Relaxed structures from a DFT study of these cases:
- an O vacancy with 2 N in place of 2 O beside it near the interface of amorphous HfO2 on amorphous In3GaZn2O8
- an O vacancy near the interface of amorphous HfO2 on amorphous In3GaZn2O8

They can include metastable forms and reference structures, such as a clean host or a free molecule. Learned potentials proposed many of the starting structures, and made any amorphous part.

A periodic cell (Ga10Hf40In30N2O157Zn20, charge +2), relaxed in r2SCAN:
259
Lattice="11 0 0 0 11 0 0 0 26.6804" pbc="T T T"
O 4.365 5.742 0.34
In 1.72 9.246 0.274
O 5.069 0.009 0.516
Ga 0.829 4.081 0.742
O 3.474 8.259 0.729
In 9.621 1.831 0.945
O 10.5 5.391 0.915
Zn 5.039 1.874 1.086
O 0.393 7.784 1.132
O 7.002 5.295 1.412
Zn 6.894 7.379 1.426
O 7.416 9.654 1.478
O 8.839 7.339 1.572
In 9.61 9.389 1.787
O 0.567 2.611 1.91
O 0.686 10.217 1.905
In 1.869 0.957 1.982
O 1.932 5.054 1.983
In 4.847 9.507 1.96
In 3.644 6.51 2.11
Zn 7.196 0.427 2.237
In 8.872 5.262 2.339
O 3.555 2.162 2.424
Zn 5.902 4.125 2.434
Ga 0.72 6.453 2.415
O 9.206 0.41 2.474
O 6.414 2.277 2.497
O 9.128 3.2 2.767
O 5.383 7.612 2.761
O 3.116 10.412 2.935
Zn 3.011 3.803 3.297
O 2.101 7.34 3.307
O 4.588 5.023 3.471
O 5.779 10.717 3.532
O 10.485 5.923 3.672
In 1.519 9.254 3.704
Zn 4.228 0.858 3.831
O 10.239 9.094 3.884
Zn 7.728 2.427 3.951
In 10.977 3.386 3.974
O 7.861 5.64 4.233
O 0.671 1.282 4.251
In 9.927 0.133 4.508
In 5.748 6.588 4.656
In 9.22 7.389 4.674
O 1.834 3.947 4.795
O 7.258 8.094 4.942
O 7.987 0.703 4.953
In 6.621 9.961 5.326
O 3.48 1.372 5.483
O 9.762 3.64 5.638
O 7.024 3.115 5.666
O 3.822 6.934 5.679
Ga 8.082 4.66 5.828
O 1.838 9.351 5.759
In 1.514 1.192 6.213
In 2.589 5.287 6.197
O 4.723 9.748 6.338
O 6.27 5.494 6.367
O 10.635 0.076 6.519
O 9.906 7.971 6.544
Ga 3.338 8.499 6.51
Zn 5.489 3.622 6.841
Ga 4.241 0.454 6.896
In 7.624 1.464 6.95
Zn 0.306 9.218 6.976
O 7.409 10.402 7.231
O 5.551 1.625 7.415
O 8.803 5.364 7.396
O 3.816 4.239 7.475
O 1.012 5.527 7.488
In 10.531 3.987 7.663
O 2.721 0.36 7.918
O 0.83 2.281 7.917
Ga 9.148 7.085 7.922
O 9.038 2.347 8.108
Zn 6.38 6.092 8.169
O 2.809 8.126 8.247
In 10.284 0.624 8.567
O 7.542 7.574 8.743
O 6.326 4.126 8.798
O 0.465 9.806 8.869
Zn 1.441 6.748 8.968
In 7.016 9.663 9.104
Zn 2.146 1.949 9.315
O 10.41 7.059 9.274
Zn 5.413 1.335 9.412
In 4.319 4.492 9.534
In 2.609 9.812 9.508
O 4.976 10.416 9.598
O 7.259 1.331 9.797
In 7.966 3.419 9.847
O 9.967 4.269 9.75
O 5.277 6.472 9.812
O 9.015 10.098 9.751
O 3.984 2.471 9.883
O 2.664 5.672 10.192
Ga 10.476 8.838 10.247
O 10.4 1.257 10.53
O 2.299 0.485 10.719
O 1.352 8.04 10.678
Ga 9.803 5.933 10.783
In 6.99 7.07 11.037
O 1.652 2.949 11.126
In 3.748 7.233 11.071
O 7.999 5.29 11.248
O 6.627 9.108 11.177
In 8.512 0.633 11.298
O 9.148 7.71 11.304
In 10.591 3.088 11.576
O 3.527 9.194 11.585
Ga 5.139 10.156 11.568
Zn 0.756 0.401 11.825
In 3.576 1.942 11.929
O 8.498 2.772 11.91
O 4.038 4.081 12.088
In 2.025 4.814 12.055
O 10.814 9.703 12.059
O 5.443 0.914 12.241
N 10.896 5.237 12.161
O 5.335 6.766 12.531
In 1.328 8.349 12.778
O 10.821 1.505 13.126
Zn 8.174 4.344 13.109
In 9.115 8.787 13.107
O 8.114 10.718 13.085
O 2.566 6.613 13.203
Ga 4.975 5.099 13.264
O 2.59 0.966 13.52
O 5.178 9.886 13.667
O 6.414 4.165 13.865
O 10.685 7.527 13.875
O 1.306 3.904 13.988
O 7.63 7.735 14.011
Zn 5.781 8.075 13.951
Hf 6.335 0.449 14.238
Hf 0.024 5.58 14.257
Zn 3.349 10.349 14.315
Zn 9.743 0.662 14.59
Hf 1.195 2.013 14.652
O 2.207 8.764 14.687
N 9.169 5.004 14.819
O 4.198 5.246 14.975
O 5.138 1.908 15.112
Hf 3.087 6.97 15.329
O 8.053 0.506 15.405
Zn 7.991 6.51 15.409
O 0.436 10.902 15.352
O 10.397 2.372 15.563
O 4.846 7.954 15.658
Hf 5.689 3.894 15.81
O 1.298 6.071 15.869
O 2.426 2.283 16.227
O 5.853 10.742 16.18
O 3.09 10.668 16.273
O 7.377 2.819 16.433
Hf 9.21 3.696 16.461
O 6.642 5.514 16.465
Hf 1.326 9.739 16.642
Hf 4.294 1.141 16.872
O 7.666 7.889 16.982
Hf 5.82 8.896 17.176
Hf 7.747 0.886 17.333
O 2.559 7.799 17.332
O 10.78 8.187 17.342
O 4.501 3.407 17.375
O 0.174 4.194 17.493
O 9.464 10.69 17.664
Hf 2.059 3.31 17.88
Hf 0.892 6.524 17.852
O 8.753 4.855 18.044
O 9.228 2.133 18.187
O 5.908 1.259 18.318
Hf 9.035 8.779 18.307
Hf 7.065 6.032 18.376
O 1.262 10.687 18.446
O 5.351 7.401 18.475
O 4.504 9.897 18.5
O 7.217 9.999 18.493
O 3.327 1.821 18.681
O 2.256 5.143 18.789
O 0.858 2.193 19.073
Hf 10.482 0.58 19.209
O 6.022 4.745 19.325
Hf 10.117 3.735 19.393
Hf 3.659 8.158 19.417
Hf 5.205 2.971 19.463
O 10.734 5.876 19.531
O 8.355 7.218 19.504
O 1.523 7.674 19.707
O 10.049 9.456 19.954
Hf 5.904 10.707 20.029
Hf 2.486 0.662 20.12
O 6.812 2.382 20.491
O 8.68 4.518 20.611
O 4.502 1.025 20.736
O 9.817 1.982 20.659
Hf 1.562 5.744 20.725
O 3.641 6.584 20.713
O 2.696 9.697 20.729
O 5.072 9.049 20.91
O 0.605 0.19 20.994
O 4.273 3.689 21.149
O 0.475 3.994 21.051
Hf 9.311 6.338 21.136
Hf 0.687 9.068 21.195
O 7.352 10.629 21.357
O 2.275 1.924 21.725
Hf 7.529 3.452 21.944
O 0.131 6.976 21.883
Hf 0.276 2.13 22.095
O 8.053 7.596 22.098
Hf 4.428 5.482 22.259
O 6.438 5.173 22.37
O 2.276 5.613 22.597
Hf 3.904 9.124 22.614
Hf 4.145 2.142 22.662
Hf 8.208 9.512 22.665
O 1.965 8.561 22.826
O 10.228 9.397 22.782
O 8.887 5.328 23.027
O 4.186 0.026 23.118
O 6.208 2.347 23.218
O 8.931 2.584 23.239
O 4.817 7.362 23.283
O 4.058 4.035 23.648
O 0.592 0.668 23.719
O 0.446 3.248 23.813
Hf 7.278 6.563 23.793
Hf 1.363 6.874 23.861
O 8.615 10.902 24.247
O 7.273 8.628 24.265
Hf 9.734 4.204 24.533
Hf 7.529 1.692 24.65
O 3.208 1.824 24.561
Hf 10.509 10.241 24.693
O 6.132 0.183 24.913
O 10.943 5.898 24.912
O 3.753 9.188 24.859
O 5.769 5.786 24.993
O 2.813 6.306 25.084
O 0.586 8.496 25.246
Hf 4.124 0.113 25.267
Hf 1.173 1.89 25.266
O 8.04 3.497 25.449
O 8.431 6.227 25.459
Hf 3.858 4.314 25.616
Hf 4.507 7.375 25.597
Hf 7.284 9.887 26.066
O 10.841 0.56 26.197
O 10.594 3.122 26.193
O 9.286 9.14 26.214
O 2.168 3.498 26.291
Zn 6.764 4.66 26.294
O 5.29 3.146 26.365
Hf 10.03 7.104 26.356
O 2.383 0.3 26.514
O 7.927 0.955 26.633
O 6.049 8.292 26.569

A periodic cell (Ga10Hf40In30N2O157Zn20, charge +3, net moment 1 μB), relaxed in r2SCAN:
259
Lattice="11 0 0 0 11 0 0 0 26.6804" pbc="T T T"
O 4.37 5.728 0.347
In 1.724 9.247 0.286
O 5.078 10.997 0.531
Ga 0.836 4.076 0.744
O 3.474 8.249 0.741
In 9.63 1.824 0.949
O 10.506 5.386 0.917
Zn 5.025 1.873 1.074
O 0.393 7.78 1.142
O 7 5.297 1.421
Zn 6.908 7.386 1.444
O 7.436 9.624 1.486
O 8.849 7.331 1.604
In 9.64 9.379 1.796
O 0.565 2.61 1.911
O 0.712 10.199 1.936
In 1.863 0.949 2.028
O 1.934 5.034 2.002
In 4.839 9.494 1.973
In 3.652 6.492 2.115
Zn 7.198 0.425 2.169
In 8.874 5.246 2.333
O 3.554 2.158 2.415
Zn 5.906 4.115 2.436
Ga 0.727 6.445 2.418
O 9.211 0.395 2.474
O 6.395 2.26 2.509
O 9.12 3.186 2.767
O 5.387 7.601 2.773
O 3.135 10.405 2.975
Zn 3.015 3.787 3.311
O 2.114 7.313 3.32
O 4.592 5.007 3.485
O 5.817 10.705 3.517
O 10.498 5.887 3.674
Zn 4.284 0.87 3.806
In 1.561 9.227 3.753
Zn 7.728 2.38 3.941
O 10.271 9.085 3.897
In 10.979 3.401 3.957
O 0.697 1.284 4.229
O 7.872 5.627 4.235
In 9.958 0.128 4.505
In 5.759 6.57 4.656
In 9.233 7.378 4.659
O 1.847 3.883 4.832
O 8.02 0.688 4.965
O 7.267 8.065 4.968
In 6.651 9.948 5.319
O 3.53 1.401 5.45
O 9.786 3.629 5.64
O 7.05 3.089 5.665
O 3.869 6.902 5.74
Ga 8.122 4.628 5.808
O 1.886 9.221 5.815
In 1.552 1.31 6.185
In 2.612 5.262 6.196
O 4.752 9.744 6.337
O 6.274 5.431 6.356
O 10.704 0.093 6.506
O 9.922 7.981 6.519
Ga 3.41 8.464 6.589
Zn 5.517 3.59 6.815
Ga 4.261 0.457 6.859
In 7.652 1.446 6.962
Zn 0.321 9.225 6.957
O 7.424 10.394 7.232
O 5.57 1.626 7.407
O 8.803 5.371 7.386
O 3.852 4.199 7.464
O 1.022 5.535 7.46
In 10.535 4 7.671
O 2.729 0.394 7.851
O 0.846 2.323 7.91
Ga 9.149 7.112 7.891
O 9.064 2.341 8.113
Zn 6.489 6.033 8.153
O 2.985 8.119 8.398
In 10.317 0.609 8.545
O 7.552 7.581 8.706
O 6.375 4.073 8.778
O 0.508 9.778 8.864
Zn 1.405 6.713 8.966
In 7.029 9.646 9.102
Zn 2.138 2.048 9.324
O 10.393 7.044 9.252
Zn 5.428 1.327 9.413
In 2.627 9.949 9.448
In 4.389 4.462 9.536
O 4.968 10.413 9.588
O 9.046 10.063 9.728
O 7.275 1.297 9.82
O 9.992 4.25 9.792
O 5.367 6.419 9.753
O 3.998 2.466 9.882
In 7.992 3.367 9.86
O 2.725 5.664 10.117
Ga 10.498 8.803 10.24
O 10.414 1.223 10.508
In 3.763 7.4 10.618
O 2.302 0.546 10.713
Ga 9.76 5.929 10.749
O 1.341 7.944 10.688
O 1.64 3.046 11.119
In 6.965 7.056 11.105
O 7.98 5.263 11.24
O 6.603 9.098 11.166
In 8.542 0.573 11.286
O 9.122 7.69 11.287
In 10.627 3.029 11.578
O 3.502 9.191 11.565
Ga 5.121 10.161 11.566
Zn 0.757 0.338 11.787
In 3.563 1.961 11.928
O 8.55 2.755 11.933
In 2.075 4.901 11.994
O 10.823 9.65 12.05
O 4.046 4.083 12.084
N 10.935 5.393 12.14
O 5.436 0.918 12.244
O 5.189 6.809 12.453
In 1.364 8.309 12.759
O 10.851 1.451 13.1
Zn 8.169 4.333 13.093
In 9.116 8.741 13.095
O 8.138 10.68 13.092
Ga 4.952 5.152 13.238
O 2.324 6.51 13.429
O 2.622 0.979 13.541
O 5.178 9.884 13.666
O 1.257 3.863 13.888
O 6.405 4.233 13.853
O 10.661 7.489 13.884
O 7.585 7.6 13.884
Zn 5.722 8.05 13.899
Hf 6.316 0.463 14.222
Hf 0.131 5.563 14.286
Zn 3.355 10.342 14.327
Zn 9.7 0.703 14.525
Hf 1.203 1.977 14.635
O 2.171 8.793 14.703
N 9.184 4.982 14.787
O 4.202 5.282 14.98
O 5.129 1.934 15.096
O 0.407 0.032 15.417
O 8.035 0.557 15.388
O 10.324 2.532 15.429
Zn 7.913 6.536 15.397
Hf 3.054 6.98 15.375
O 4.834 7.971 15.64
Hf 5.656 3.907 15.784
O 1.297 6.025 15.956
O 2.397 2.337 16.219
O 5.841 10.77 16.176
O 3.069 10.705 16.279
O 7.327 2.826 16.46
Hf 9.131 3.723 16.528
O 6.691 5.49 16.463
Hf 1.307 9.778 16.654
Hf 4.281 1.179 16.871
O 7.645 7.912 16.948
Hf 5.786 8.918 17.167
Hf 7.715 0.888 17.322
O 2.528 7.845 17.348
O 10.756 8.212 17.34
O 4.499 3.423 17.369
O 0.131 4.171 17.528
O 9.435 10.709 17.673
Hf 2.025 3.332 17.891
Hf 0.866 6.564 17.9
O 8.745 4.909 18.078
O 9.221 2.16 18.15
O 5.886 1.265 18.322
Hf 9.009 8.795 18.312
Hf 7.034 6.062 18.393
O 5.328 7.408 18.458
O 4.486 9.904 18.502
O 7.191 10.003 18.485
O 1.246 10.696 18.455
O 3.309 1.84 18.676
O 2.231 5.158 18.804
O 0.848 2.189 19.092
Hf 10.463 0.587 19.22
O 6.008 4.763 19.334
Hf 10.113 3.748 19.419
Hf 3.643 8.174 19.432
Hf 5.191 2.984 19.464
O 8.327 7.241 19.51
O 10.719 5.892 19.556
O 1.509 7.685 19.725
O 10.04 9.464 19.949
Hf 5.886 10.715 20.033
Hf 2.47 0.68 20.124
O 6.798 2.391 20.49
O 8.668 4.529 20.628
O 4.485 1.034 20.736
O 9.794 1.989 20.656
Hf 1.552 5.75 20.748
O 3.629 6.593 20.721
O 2.679 9.713 20.735
O 5.055 9.053 20.91
O 0.585 0.198 21.002
O 0.466 3.995 21.063
O 4.261 3.693 21.151
Hf 9.294 6.351 21.153
Hf 0.673 9.08 21.211
O 7.34 10.63 21.356
O 2.261 1.927 21.738
O 0.12 6.981 21.901
Hf 7.519 3.451 21.95
Hf 0.26 2.127 22.107
O 8.036 7.607 22.109
Hf 4.424 5.485 22.263
O 6.433 5.173 22.378
O 2.273 5.617 22.612
Hf 3.895 9.126 22.623
Hf 4.135 2.143 22.667
Hf 8.191 9.523 22.676
O 1.956 8.567 22.834
O 10.21 9.405 22.788
O 8.883 5.338 23.042
O 4.185 0.026 23.125
O 6.204 2.345 23.227
O 8.925 2.585 23.246
O 4.812 7.364 23.29
O 4.055 4.035 23.649
O 0.582 0.666 23.73
O 0.445 3.243 23.82
Hf 7.272 6.564 23.803
Hf 1.361 6.879 23.877
O 7.261 8.63 24.276
O 8.605 10.906 24.269
Hf 9.736 4.196 24.538
O 3.207 1.822 24.568
Hf 7.515 1.696 24.666
Hf 10.503 10.237 24.705
O 6.129 0.182 24.926
O 10.938 5.897 24.916
O 3.751 9.186 24.868
O 5.764 5.782 24.997
O 2.811 6.305 25.098
Hf 4.122 0.11 25.276
Hf 1.177 1.882 25.278
O 0.585 8.494 25.256
O 8.047 3.492 25.468
O 8.421 6.233 25.478
Hf 3.862 4.306 25.617
Hf 4.503 7.372 25.606
Hf 7.281 9.874 26.067
O 10.842 0.548 26.213
O 10.598 3.115 26.196
O 9.285 9.13 26.222
O 2.171 3.497 26.292
Zn 6.769 4.667 26.299
O 5.303 3.134 26.352
Hf 10.031 7.098 26.36
O 2.387 0.299 26.527
O 6.049 8.286 26.585
O 7.911 0.945 26.671

A periodic cell (Ga10Hf40In30N2O157Zn20, charge +3, net moment 1 μB), relaxed in r2SCAN:
259
Lattice="11 0 0 0 11 0 0 0 26.6804" pbc="T T T"
O 7.9 0.918 0.028
O 4.375 5.717 0.349
In 1.727 9.24 0.284
O 5.07 -0.001 0.548
O 3.475 8.241 0.745
Ga 0.844 4.071 0.75
O 10.511 5.386 0.922
In 9.637 1.819 0.956
Zn 5.015 1.881 1.075
O 0.383 7.783 1.151
O 7.001 5.301 1.432
Zn 6.912 7.385 1.466
O 7.441 9.606 1.494
O 8.846 7.332 1.628
In 9.669 9.374 1.796
O 0.569 2.608 1.923
O 0.73 10.198 1.942
In 1.872 0.949 2.036
O 1.938 5.03 2.011
In 4.826 9.491 1.981
Zn 7.192 0.43 2.128
In 3.66 6.483 2.119
In 8.88 5.237 2.34
O 3.558 2.165 2.425
Ga 0.734 6.444 2.422
O 9.202 0.379 2.477
O 6.398 2.258 2.512
Zn 5.915 4.115 2.456
O 9.121 3.177 2.772
O 5.388 7.6 2.782
O 3.144 10.411 2.996
Zn 3.02 3.788 3.336
O 2.122 7.316 3.317
O 4.599 5.007 3.499
O 5.839 10.709 3.503
O 10.506 5.879 3.675
Zn 4.306 0.877 3.808
In 1.572 9.226 3.769
O 10.287 9.088 3.896
Zn 7.731 2.371 3.952
In 10.982 3.403 3.969
O 0.699 1.283 4.236
O 7.877 5.627 4.239
In 9.964 0.124 4.521
In 9.24 7.38 4.646
In 5.767 6.575 4.678
O 1.85 3.883 4.856
O 7.278 8.078 4.949
O 8.031 0.692 4.983
In 6.664 9.956 5.33
O 3.548 1.416 5.447
O 9.789 3.627 5.65
O 7.052 3.093 5.67
Ga 8.123 4.633 5.819
O 3.874 6.904 5.757
O 1.897 9.214 5.831
In 1.564 1.334 6.188
In 2.615 5.266 6.226
O 4.756 9.755 6.332
O 6.289 5.445 6.382
O 10.718 0.1 6.523
O 9.953 7.982 6.496
Ga 3.422 8.467 6.607
Zn 5.523 3.6 6.829
Ga 4.277 0.472 6.86
In 7.658 1.458 6.985
Zn 0.334 9.232 6.974
O 7.414 10.41 7.25
O 5.577 1.639 7.426
O 8.817 5.373 7.39
O 3.859 4.206 7.484
O 1.026 5.543 7.492
In 10.532 4.007 7.691
O 2.734 0.414 7.837
O 0.855 2.34 7.916
Ga 9.148 7.13 7.858
O 9.076 2.344 8.135
Zn 6.513 6.036 8.197
O 3.002 8.129 8.425
In 10.334 0.617 8.567
O 7.548 7.615 8.619
O 6.389 4.074 8.785
O 0.524 9.775 8.885
Zn 1.38 6.705 9.009
In 7.03 9.629 9.116
O 10.366 7.062 9.241
Zn 2.136 2.085 9.338
Zn 5.44 1.345 9.437
In 2.651 9.988 9.434
In 4.407 4.468 9.553
O 4.954 10.438 9.584
O 9.045 10.09 9.736
O 9.996 4.264 9.819
O 5.424 6.4 9.819
O 7.282 1.331 9.856
O 3.999 2.479 9.898
In 7.999 3.387 9.89
O 2.741 5.675 10.124
Ga 10.485 8.819 10.257
O 10.444 1.236 10.533
In 3.798 7.409 10.593
O 2.289 0.573 10.705
Ga 9.734 5.963 10.739
O 1.262 7.865 10.729
O 1.633 3.064 11.131
O 6.53 9.074 11.139
In 8.567 0.603 11.311
O 7.987 5.28 11.265
In 6.951 7.058 11.306
O 9.107 7.729 11.289
O 3.442 9.198 11.51
In 10.633 3.04 11.621
Ga 5.081 10.168 11.566
Zn 0.79 0.369 11.85
In 3.547 1.971 11.946
O 8.566 2.783 11.958
In 2.057 4.922 12.002
O 10.841 9.678 12.043
O 4.011 4.081 12.113
N 10.943 5.499 12.13
O 5.402 0.919 12.242
O 5.093 6.819 12.492
In 1.36 8.329 12.787
O 10.769 1.418 13.133
Zn 8.195 4.357 13.144
In 9.106 8.773 13.114
O 8.074 10.666 13.066
Ga 4.919 5.148 13.263
O 2.525 0.96 13.505
O 2.281 6.497 13.452
O 5.112 9.884 13.642
O 6.401 4.252 13.835
O 7.517 7.579 13.757
O 1.083 3.851 13.858
O 10.649 7.602 13.942
Zn 5.676 8.065 13.933
Hf 6.296 0.432 14.225
Hf 0.082 5.651 14.294
Zn 3.31 10.373 14.346
Zn 9.703 0.613 14.625
Hf 1.124 1.982 14.671
O 2.213 8.767 14.715
N 9.199 5.041 14.816
O 4.179 5.248 14.996
O 5.128 1.923 15.073
Zn 7.941 6.527 15.335
O 8.008 0.436 15.406
Hf 3.053 6.953 15.393
O 0.424 10.909 15.365
O 10.33 2.33 15.581
O 4.829 7.948 15.665
Hf 5.691 3.901 15.778
O 1.284 6.015 15.963
O 2.393 2.366 16.189
O 5.779 10.739 16.156
O 3.041 10.725 16.293
O 7.383 2.807 16.389
Hf 9.199 3.72 16.449
O 6.652 5.511 16.45
Hf 1.31 9.74 16.659
Hf 4.289 1.18 16.855
O 7.657 7.914 16.914
Hf 5.799 8.903 17.171
Hf 7.741 0.895 17.329
O 10.76 8.187 17.35
O 4.537 3.389 17.359
O 2.533 7.817 17.363
O 0.121 4.154 17.518
O 9.454 10.687 17.663
Hf 2.004 3.309 17.888
Hf 0.859 6.543 17.906
O 8.717 4.826 18.067
O 9.187 2.119 18.221
O 5.898 1.255 18.308
Hf 9.007 8.777 18.296
Hf 7.042 6.022 18.365
O 5.34 7.397 18.465
O 4.489 9.886 18.512
O 7.199 9.999 18.479
O 1.24 10.673 18.466
O 3.3 1.829 18.665
O 2.224 5.126 18.806
O 0.829 2.169 19.088
Hf 10.451 0.565 19.23
O 6.007 4.745 19.334
Hf 10.076 3.713 19.407
Hf 3.651 8.151 19.426
Hf 5.19 2.968 19.455
O 8.333 7.212 19.487
O 10.707 5.865 19.551
O 1.505 7.66 19.73
O 10.03 9.441 19.955
Hf 5.888 10.701 20.026
Hf 2.468 0.65 20.106
O 6.787 2.367 20.499
O 8.662 4.513 20.64
O 4.482 1.013 20.727
O 9.791 1.968 20.69
Hf 1.543 5.723 20.747
O 3.627 6.571 20.718
O 2.682 9.688 20.735
O 5.062 9.039 20.917
O 0.591 0.177 21.006
O 0.46 3.975 21.061
Hf 9.29 6.338 21.138
O 4.262 3.676 21.151
Hf 0.672 9.06 21.203
O 7.341 10.618 21.357
O 2.267 1.908 21.725
O 0.114 6.963 21.901
Hf 7.513 3.428 21.951
Hf 0.275 2.116 22.099
O 8.032 7.595 22.103
Hf 4.423 5.468 22.254
O 6.432 5.155 22.383
O 2.271 5.6 22.612
Hf 3.895 9.113 22.617
Hf 4.131 2.126 22.658
Hf 8.191 9.51 22.672
O 1.954 8.552 22.836
O 10.208 9.395 22.794
O 4.188 0.012 23.129
O 8.882 5.329 23.053
O 6.198 2.33 23.242
O 8.899 2.576 23.275
O 4.808 7.35 23.293
O 4.052 4.021 23.647
O 0.588 0.651 23.738
O 0.434 3.227 23.824
Hf 7.275 6.546 23.796
Hf 1.362 6.864 23.869
O 7.261 8.614 24.277
O 8.595 10.893 24.286
Hf 9.73 4.182 24.544
O 3.203 1.81 24.566
Hf 7.5 1.695 24.681
Hf 10.503 10.228 24.703
O 6.127 0.167 24.939
O 10.94 5.886 24.919
O 3.752 9.176 24.877
O 5.768 5.773 25.001
O 2.814 6.298 25.099
Hf 4.12 0.101 25.278
Hf 1.176 1.874 25.281
O 0.584 8.482 25.261
O 8.057 3.471 25.512
O 8.419 6.223 25.488
Hf 3.867 4.296 25.613
Hf 4.505 7.361 25.604
Hf 7.289 9.853 26.05
O 10.835 0.542 26.219
O 10.607 3.11 26.208
O 9.288 9.118 26.231
O 5.313 3.12 26.34
O 2.178 3.488 26.298
Zn 6.774 4.67 26.307
Hf 10.037 7.085 26.355
O 2.386 0.293 26.532
O 6.057 8.278 26.599
